Relaxed structures: amorphous Al77Si23 oxynitride with 20% N

A learned potential made each cell by melting and quenching, and DFT then relaxed it at 0 K.

A cell of the glass, with its volume free (Al30N12O47Si10), relaxed in r2SCAN+rVV10:
99
Lattice="10.3234 0 0 0 10.3234 0 0 0 10.3234" pbc="T T T"
Al 4.492 7.954 0.177
Al 9.944 2.669 0.318
O 4.054 3.459 0.714
N 6.381 5.148 0.716
O 0.844 3.835 0.796
O 9.893 8.132 0.768
Al 4.416 5.19 1.046
Al 2.487 0.028 1.287
Si 7.626 4.09 1.334
O 3.887 9.245 1.27
Al 10.145 10.009 1.511
O 4.717 6.985 1.712
O 7.653 7.477 1.666
N 9.82 1.559 1.753
N 8.977 4.959 1.905
O 2.491 1.694 1.997
Al 9.468 6.745 1.991
Si 0.264 4.442 2.154
O 7.263 2.866 2.298
Al 6.324 6.387 2.26
O 8.583 9.832 2.338
Al 3.525 3.033 2.385
O 0.84 6.004 2.408
Al 8.043 1.282 2.528
O 3.306 4.854 2.588
N 1.251 9.875 2.652
O 6.389 0.43 2.847
Al 4.352 8.452 2.881
Al 0.994 1.49 2.99
Al 7.754 8.587 3.168
O 0.832 3.418 3.429
O 6.014 5.16 3.394
Al 2.304 6.086 3.427
O 6.003 7.901 3.542
O 9.026 7.299 3.647
N 4.603 2.479 3.745
O 2.923 7.717 3.662
Si 5.228 0.923 3.86
O 4.087 9.986 3.897
Al 2.032 9.356 4.198
O 8.49 1.611 4.317
Al 5.469 3.921 4.458
O 1.675 1.053 4.684
O 9.332 4.681 4.684
O 7.685 9.011 4.892
O 1.516 5.624 4.992
Al 8.782 6.277 5.045
Al 8.449 3.212 5.093
Al 0.671 3.995 5.18
Al 7.905 0.325 5.342
Al 6.37 7.903 5.32
O 6.101 0.756 5.367
O 6.866 3.669 5.577
O 7.128 6.356 5.676
N 1.212 8.665 5.713
O 4.644 4.698 5.924
Si 2.231 1.527 6.138
O 2.116 3.22 6.122
O 9.828 2.945 6.236
Al 1.266 6.901 6.288
O 5.14 8.568 6.345
O 3.7 1.038 6.531
Al 5.07 0.034 6.608
O 9.683 6.632 6.566
Al 6.256 5.07 6.71
N 9.08 0.055 6.777
Si 0.359 9.563 6.865
Al 3.227 4.47 6.981
N 1.195 0.737 7.286
Al 9.762 1.722 7.499
N 2.404 6.067 7.465
O 7.682 8.379 7.525
O 5.814 6.37 7.939
Si 9.01 7.4 7.925
O 6.146 10.124 7.989
O 8.014 1.583 8.149
Al 5.704 8.158 8.085
Si 7.834 10.145 8.13
O 7.008 4.294 8.158
N 0.05 8.457 8.214
O 3.688 3.583 8.393
O 3.88 8.211 8.767
Si 2.916 6.809 8.852
Al 7.128 2.789 9.01
Al 1.554 0.994 9.09
O 0.181 2.135 9.086
Al 6.875 5.722 9.274
N 8.465 6.646 9.299
O 5.645 2.14 9.505
Si 4.132 2.63 9.597
O 3.124 1.356 9.724
O 8.281 9.762 9.655
Si 0.659 8.459 9.817
O 1.748 7.282 9.914
O 6.142 8.086 9.889
O 3.893 6.092 9.951
O 8.266 3.274 10.295
Al 7.904 8.145 10.317
N 1.153 10 10.288

A cell of the glass, with its volume free (Al32N12O50Si10), relaxed in r2SCAN+rVV10:
104
Lattice="10.5348 0 0 0 10.5348 0 0 0 10.5348" pbc="T T T"
O 7.334 4.268 0.14
Al 9.049 0.565 0.239
O 0.248 0.442 0.305
O 2.174 3.917 0.379
Al 4.398 0.986 0.495
Si 4.251 7.149 0.48
O 7.49 8.034 0.488
Al 8.966 3.762 0.658
O 5.35 10.07 0.799
Al 5.704 4.287 0.99
N 2.72 0.798 1.106
Al 1.418 5.415 1.108
Si 1.482 10.296 1.095
O 8.628 2.119 1.285
Al 2.59 2.561 1.406
O 4.471 2.601 1.43
N 5.257 6.11 1.42
O 10.09 4.749 1.703
Al 6.755 7.179 1.825
O 9.69 7.779 1.787
O 3.811 8.088 1.803
O 8.768 10.402 2.008
Al 4.887 9.465 2.427
Si 8.058 1.257 2.644
O 6.267 3.684 2.58
O 7.773 6 2.62
Al 9.521 6.168 2.626
O 6.46 1.053 2.691
O 1.014 9.847 2.709
O 2.189 5.913 2.817
O 1.765 2.902 2.853
Al 9.761 9.187 2.852
Al 3.979 6.562 3.006
O 6.169 8.35 3.021
Al 5.225 2.257 3.083
O 3.95 10.521 3.404
Al 6.766 4.948 3.62
O 8.644 1.734 4.042
Al 2.341 10.455 4.031
O 5.374 5.933 4.098
O 8.948 8.768 4.312
N 4.029 2.767 4.368
Si 2.312 2.902 4.365
Al 1.22 5.715 4.427
N 10.013 6.307 4.356
O 3.919 7.765 4.389
Al 5.9 7.721 4.733
O 1.73 1.364 4.973
O 7.369 4.081 4.985
N 1.698 4.18 5.235
Si 8.919 7.372 5.189
Al 7.857 2.408 5.485
O 2.335 9.51 5.539
O 5.961 9.244 5.587
N 6.15 1.582 5.729
N 7.294 6.786 5.674
O 1.753 6.985 5.688
Si 3.024 8.051 5.716
Si 4.786 2.608 5.891
Al 6.538 5.071 6.198
Si 6.237 0.028 6.464
O 5.194 4.021 6.564
Al 1.495 0.981 6.77
O 8.804 2.846 6.848
N 9.408 7.809 6.801
O 3.623 1.856 6.867
Al 1.567 4.165 7.023
Al 0.559 7.122 7.027
O 3.959 7.685 6.968
N 7.785 0.085 7.234
O 0.171 10.433 7.349
O 0.939 2.542 7.508
O 0.311 5.43 7.543
Al 9.205 9.514 7.525
Al 7.807 6.957 7.684
N 5.109 10.309 7.818
O 7.017 5.305 7.872
Al 5.059 8.492 7.992
O 2.803 4.61 8.063
O 2.369 0.229 8.249
Si 3.897 0.873 8.167
Al 9.852 2.688 8.161
O 1.406 8.082 8.239
O 6.775 8.237 8.364
Si 7.623 1.063 8.601
O 6.74 2.378 8.667
Al 0.932 9.77 8.91
Al 6.525 4.055 9.018
O 9.162 1.41 9.147
Al 10.113 5.497 9.153
O 8.745 6.573 9.157
O 9.68 9.157 9.365
O 4.213 1.692 9.484
O 9.779 3.834 9.57
Al 3.287 4.643 9.648
Al 1.716 7.425 9.845
O 4.84 8.107 9.804
O 4.992 4.316 9.871
O 7.419 0.103 9.979
Al 6.441 9.133 10.092
N 2.957 6.295 10.457
N 0.345 6.468 10.471
Al 9.302 7.689 10.463
O 1.717 9.07 10.526
